Relaxed structures: Pna21 ZnSiN2(100) on P63/mmc GaS(0001)

3 cells of ZnSiN2(100) on 8 of GaS(0001), with [010] along [1-100]; the film is strained by −0.7% and −4.9% in the plane and +1.8% along its normal. The learned potential PET-MAD placed the film on the substrate, for up to three pairs of terminations. DFT then relaxed up to 6 Å on each side of the interface, with the rest of the substrate held and the rest of the film rigid, and the same atoms of each slab alone.

The interface (48 Ga, 84 N, 48 S, 42 Si and 42 Zn atoms), relaxed in r2SCAN+rVV10:
264
Lattice="0 6.198 0 -14.3136 0 0 0 0 53.76" pbc="T T F"
S -10.735 2.069 6.954
S -7.157 2.069 6.954
S -3.578 2.069 6.954
S 0 2.069 6.954
S -12.524 5.168 6.954
S -8.946 5.168 6.954
S -5.368 5.168 6.954
S -1.789 5.168 6.954
Ga -12.524 1.036 8.035
Ga -8.946 1.036 8.035
Ga -5.368 1.036 8.035
Ga -1.789 1.036 8.035
Ga -10.735 4.135 8.035
Ga -7.157 4.135 8.035
Ga -3.579 4.135 8.035
Ga 0 4.135 8.035
Ga -12.522 1.032 10.48
Ga -8.944 1.032 10.48
Ga -5.366 1.032 10.48
Ga -1.787 1.032 10.48
Ga -14.312 4.131 10.48
Ga -10.733 4.131 10.48
Ga -7.155 4.131 10.48
Ga -3.576 4.131 10.48
S -10.735 2.066 11.557
S -7.157 2.066 11.557
S -3.578 2.066 11.557
S 0 2.066 11.557
S -12.524 5.165 11.557
S -8.946 5.165 11.557
S -5.368 5.165 11.557
S -1.789 5.165 11.557
S -12.524 1.033 14.708
S -8.946 1.033 14.708
S -5.368 1.033 14.708
S -1.789 1.033 14.708
S -10.735 4.132 14.708
S -7.157 4.132 14.708
S -3.578 4.132 14.708
S 0 4.132 14.708
Ga -10.735 2.066 15.781
Ga -7.157 2.066 15.781
Ga -3.578 2.066 15.781
Ga 0 2.066 15.781
Ga -12.524 5.165 15.781
Ga -8.946 5.165 15.781
Ga -5.368 5.165 15.781
Ga -1.789 5.165 15.781
Ga -10.735 2.066 18.218
Ga -7.157 2.066 18.218
Ga -3.578 2.066 18.218
Ga 0 2.066 18.218
Ga -12.524 5.165 18.218
Ga -8.946 5.165 18.218
Ga -5.368 5.165 18.218
Ga -1.789 5.165 18.218
S -12.524 1.033 19.292
S -8.946 1.033 19.292
S -5.368 1.033 19.292
S -1.789 1.033 19.292
S -10.735 4.132 19.292
S -7.157 4.132 19.292
S -3.578 4.132 19.292
S 0 4.132 19.292
S -10.735 2.066 22.443
S -7.157 2.066 22.443
S -3.578 2.066 22.443
S 0 2.066 22.443
S -12.524 5.165 22.443
S -8.946 5.165 22.443
S -5.368 5.165 22.443
S -1.789 5.165 22.443
Ga -12.523 1.042 23.529
Ga -8.947 1.032 23.503
Ga -5.368 1.03 23.507
Ga -1.789 1.04 23.54
Ga -10.734 4.132 23.508
Ga -7.156 4.142 23.518
Ga -3.579 4.13 23.508
Ga 0 4.12 23.495
Ga -5.388 1.04 25.939
Ga -8.942 1.06 25.931
Ga -10.735 4.137 25.934
Ga -3.579 4.14 25.936
Ga 0 4.124 25.91
Ga -12.504 1.04 25.984
Ga -1.796 1.021 26.007
Ga -7.158 4.151 25.954
S -10.704 2.092 27.044
S -7.161 2.094 26.998
S -3.617 2.078 27.033
S -1.77 5.135 27.001
S -12.542 5.155 26.979
S -8.962 5.189 27.015
S -5.355 5.175 27.028
S -14.305 2.067 27.082
N -11.883 0.502 29.672
N -7.118 0.495 29.666
N -2.35 0.509 29.669
Zn -9.009 0.635 29.83
Zn -4.239 0.648 29.822
Zn -13.777 0.666 29.795
N -7.357 3.864 29.946
N -2.592 3.871 29.946
N -12.126 3.86 29.955
Si -13.725 3.758 30.236
Si -8.954 3.76 30.242
Si -4.187 3.763 30.243
N -0.229 5.169 30.516
Zn -11.484 2.118 30.606
Zn -6.718 2.116 30.594
Zn -1.946 2.127 30.593
N -9.776 5.158 30.559
N -5.003 5.165 30.561
Si -11.496 5.345 30.573
Si -6.722 5.343 30.573
Si -1.95 5.351 30.563
N -14.307 2.329 30.889
N -9.529 2.321 30.883
N -4.765 2.326 30.885
N -11.892 5.402 32.327
N -7.118 5.399 32.327
N -2.338 5.402 32.321
Zn -13.867 5.248 32.525
Zn -9.091 5.244 32.54
Zn -4.314 5.246 32.538
N -12.138 2.003 32.621
N -7.365 2 32.618
N -2.596 2.003 32.618
Si -13.831 2.146 32.577
Si -9.058 2.142 32.577
Si -4.288 2.144 32.577
N -9.763 0.743 33.246
N -4.99 0.743 33.247
N -0.219 0.745 33.246
Si -11.472 0.582 33.3
Si -6.699 0.58 33.3
Si -1.927 0.583 33.299
Zn -11.492 3.726 33.355
Zn -6.719 3.723 33.355
Zn -1.948 3.725 33.355
N -14.283 3.531 33.52
N -9.513 3.526 33.521
N -4.741 3.528 33.521
N -11.899 0.423 34.99
N -7.128 0.423 34.99
N -2.357 0.423 34.99
Zn -13.877 0.624 35.144
Zn -9.106 0.624 35.144
Zn -4.335 0.624 35.144
Si -13.839 3.687 35.201
Si -9.068 3.687 35.201
Si -4.296 3.687 35.201
N -12.132 3.846 35.276
N -7.361 3.846 35.276
N -2.59 3.846 35.276
N -9.747 5.096 35.898
N -4.976 5.096 35.898
N -0.205 5.096 35.898
Zn -11.491 2.119 36.03
Zn -6.72 2.119 36.03
Zn -1.949 2.119 36.03
Si -11.453 5.256 35.974
Si -6.682 5.256 35.974
Si -1.91 5.256 35.974
N -14.283 2.321 36.184
N -9.511 2.321 36.184
N -4.74 2.321 36.184
N -11.897 5.42 37.651
N -7.126 5.42 37.651
N -2.355 5.42 37.651
Zn -13.877 5.219 37.806
Zn -9.105 5.219 37.806
Zn -4.334 5.219 37.806
N -12.133 1.997 37.936
N -7.362 1.997 37.936
N -2.591 1.997 37.936
Si -13.838 2.156 37.861
Si -9.067 2.156 37.861
Si -4.296 2.156 37.861
Si -11.452 0.589 38.634
Si -6.681 0.589 38.634
Si -1.91 0.589 38.634
N -9.746 0.747 38.558
N -4.975 0.747 38.558
N -0.203 0.747 38.558
Zn -11.491 3.723 38.69
Zn -6.72 3.723 38.69
Zn -1.948 3.723 38.69
N -14.284 3.522 38.844
N -9.513 3.522 38.844
N -4.742 3.522 38.844
N -11.899 0.423 40.311
N -7.128 0.423 40.311
N -2.357 0.423 40.311
Zn -13.877 0.624 40.465
Zn -9.106 0.624 40.465
Zn -4.335 0.624 40.465
Si -13.839 3.687 40.522
Si -9.068 3.687 40.522
Si -4.296 3.687 40.522
N -12.132 3.846 40.597
N -7.361 3.846 40.597
N -2.59 3.846 40.597
N -9.747 5.096 41.219
N -4.976 5.096 41.219
N -0.205 5.096 41.219
Si -11.453 5.256 41.294
Si -6.682 5.256 41.294
Si -1.91 5.256 41.294
Zn -11.491 2.119 41.35
Zn -6.72 2.119 41.35
Zn -1.949 2.119 41.35
N -14.283 2.321 41.505
N -9.511 2.321 41.505
N -4.74 2.321 41.505
N -11.9 5.415 42.972
N -7.129 5.415 42.972
N -2.358 5.415 42.972
Zn -13.879 5.217 43.138
Zn -9.108 5.217 43.138
Zn -4.336 5.217 43.138
N -12.145 2 43.245
N -7.374 2 43.245
N -2.603 2 43.245
Si -13.855 2.162 43.194
Si -9.084 2.162 43.194
Si -4.313 2.162 43.194
Si -11.439 0.603 43.908
Si -6.668 0.603 43.908
Si -1.897 0.603 43.908
N -9.745 0.742 43.873
N -4.974 0.742 43.873
N -0.203 0.742 43.873
Zn -11.476 3.695 43.951
Zn -6.705 3.695 43.951
Zn -1.934 3.695 43.951
N -14.271 3.542 44.172
N -9.5 3.542 44.172
N -4.728 3.542 44.172
N -11.918 0.42 45.598
N -7.147 0.42 45.598
N -2.376 0.42 45.598
Zn -13.862 0.635 45.907
Zn -9.091 0.635 45.907
Zn -4.32 0.635 45.907
Si -13.872 3.599 45.928
Si -9.101 3.599 45.928
Si -4.33 3.599 45.928
N -12.15 3.782 45.951
N -7.379 3.782 45.951
N -2.607 3.782 45.951
Si -11.321 5.183 46.221
Si -6.55 5.183 46.221
Si -1.778 5.183 46.221
N -9.733 5.083 46.547
N -4.961 5.083 46.547
N -0.19 5.083 46.547
Zn -11.364 2.103 46.631
Zn -6.592 2.103 46.631
Zn -1.821 2.103 46.631
N -14.263 2.249 46.833
N -9.491 2.249 46.833
N -4.72 2.249 46.833

The strained slab of Pna21 ZnSiN2(100) alone (84 N, 42 Si and 42 Zn atoms), relaxed in r2SCAN+rVV10:
168
Lattice="0 6.198 0 -14.3136 0 0 0 0 30.24" pbc="T T F"
N -11.885 0.521 6.526
N -7.114 0.521 6.526
N -2.342 0.521 6.526
Zn -13.761 0.656 6.729
Zn -8.99 0.656 6.729
Zn -4.219 0.656 6.729
N -12.13 3.878 6.806
N -7.359 3.878 6.806
N -2.587 3.878 6.806
Si -13.719 3.775 7.124
Si -8.948 3.775 7.124
Si -4.177 3.775 7.124
N -9.776 5.174 7.416
N -5.005 5.174 7.416
N -0.234 5.174 7.416
Si -11.496 5.363 7.423
Si -6.725 5.363 7.423
Si -1.953 5.363 7.423
Zn -11.485 2.134 7.463
Zn -6.714 2.134 7.463
Zn -1.943 2.134 7.463
N -14.305 2.34 7.762
N -9.534 2.34 7.762
N -4.763 2.34 7.762
N -11.89 5.417 9.189
N -7.119 5.417 9.189
N -2.348 5.417 9.189
Zn -13.864 5.259 9.41
Zn -9.093 5.259 9.41
Zn -4.322 5.259 9.41
N -12.14 2.016 9.491
N -7.369 2.016 9.491
N -2.598 2.016 9.491
Si -13.833 2.158 9.454
Si -9.061 2.158 9.454
Si -4.29 2.158 9.454
N -9.765 0.757 10.119
N -4.994 0.757 10.119
N -0.223 0.757 10.119
Si -11.475 0.594 10.17
Si -6.704 0.594 10.17
Si -1.932 0.594 10.17
Zn -11.495 3.741 10.225
Zn -6.724 3.741 10.225
Zn -1.953 3.741 10.225
N -14.289 3.543 10.394
N -9.517 3.543 10.394
N -4.746 3.543 10.394
N -11.903 0.436 11.863
N -7.132 0.436 11.863
N -2.361 0.436 11.863
Zn -13.881 0.637 12.017
Zn -9.11 0.637 12.017
Zn -4.339 0.637 12.017
Si -13.843 3.7 12.074
Si -9.072 3.7 12.074
Si -4.3 3.7 12.074
N -12.136 3.859 12.149
N -7.365 3.859 12.149
N -2.594 3.859 12.149
N -9.751 5.109 12.771
N -4.98 5.109 12.771
N -0.209 5.109 12.771
Si -11.457 5.269 12.846
Si -6.686 5.269 12.846
Si -1.914 5.269 12.846
Zn -11.495 2.132 12.902
Zn -6.724 2.132 12.902
Zn -1.953 2.132 12.902
N -14.287 2.334 13.056
N -9.515 2.334 13.056
N -4.744 2.334 13.056
N -11.901 5.434 14.524
N -7.13 5.434 14.524
N -2.359 5.434 14.524
Si -13.842 2.169 14.734
Si -9.071 2.169 14.734
Si -4.3 2.169 14.734
Zn -13.88 5.232 14.678
Zn -9.109 5.232 14.678
Zn -4.338 5.232 14.678
N -12.137 2.01 14.809
N -7.366 2.01 14.809
N -2.594 2.01 14.809
N -9.75 0.76 15.43
N -4.979 0.76 15.43
N -0.207 0.76 15.43
Si -11.456 0.602 15.506
Si -6.685 0.602 15.506
Si -1.914 0.602 15.506
Zn -11.495 3.736 15.563
Zn -6.723 3.736 15.563
Zn -1.952 3.736 15.563
N -14.288 3.535 15.717
N -9.517 3.535 15.717
N -4.745 3.535 15.717
N -11.903 0.436 17.183
N -7.132 0.436 17.183
N -2.361 0.436 17.183
Zn -13.881 0.637 17.338
Zn -9.11 0.637 17.338
Zn -4.339 0.637 17.338
Si -13.843 3.7 17.395
Si -9.072 3.7 17.395
Si -4.3 3.7 17.395
N -12.136 3.859 17.47
N -7.365 3.859 17.47
N -2.594 3.859 17.47
N -9.751 5.109 18.092
N -4.98 5.109 18.092
N -0.209 5.109 18.092
Zn -11.495 2.132 18.223
Zn -6.724 2.132 18.223
Zn -1.953 2.132 18.223
Si -11.457 5.269 18.167
Si -6.686 5.269 18.167
Si -1.914 5.269 18.167
N -14.287 2.334 18.377
N -9.515 2.334 18.377
N -4.744 2.334 18.377
N -11.904 5.428 19.845
N -7.133 5.428 19.845
N -2.362 5.428 19.845
Zn -13.883 5.23 20.011
Zn -9.111 5.23 20.011
Zn -4.34 5.23 20.011
N -12.149 2.013 20.117
N -7.378 2.013 20.117
N -2.606 2.013 20.117
Si -13.859 2.175 20.066
Si -9.088 2.175 20.066
Si -4.317 2.175 20.066
N -9.749 0.755 20.746
N -4.978 0.755 20.746
N -0.207 0.755 20.746
Si -11.443 0.616 20.78
Si -6.672 0.616 20.78
Si -1.901 0.616 20.78
Zn -11.48 3.708 20.823
Zn -6.709 3.708 20.823
Zn -1.938 3.708 20.823
N -14.275 3.555 21.045
N -9.504 3.555 21.045
N -4.732 3.555 21.045
N -11.922 0.433 22.471
N -7.151 0.433 22.471
N -2.38 0.433 22.471
Zn -13.866 0.648 22.779
Zn -9.095 0.648 22.779
Zn -4.324 0.648 22.779
Si -13.876 3.612 22.801
Si -9.105 3.612 22.801
Si -4.334 3.612 22.801
N -12.154 3.795 22.824
N -7.383 3.795 22.824
N -2.611 3.795 22.824
Si -11.325 5.196 23.093
Si -6.553 5.196 23.093
Si -1.782 5.196 23.093
N -9.736 5.096 23.42
N -4.965 5.096 23.42
N -0.194 5.096 23.42
Zn -11.367 2.116 23.503
Zn -6.596 2.116 23.503
Zn -1.825 2.116 23.503
N -14.267 2.262 23.705
N -9.495 2.262 23.705
N -4.724 2.262 23.705
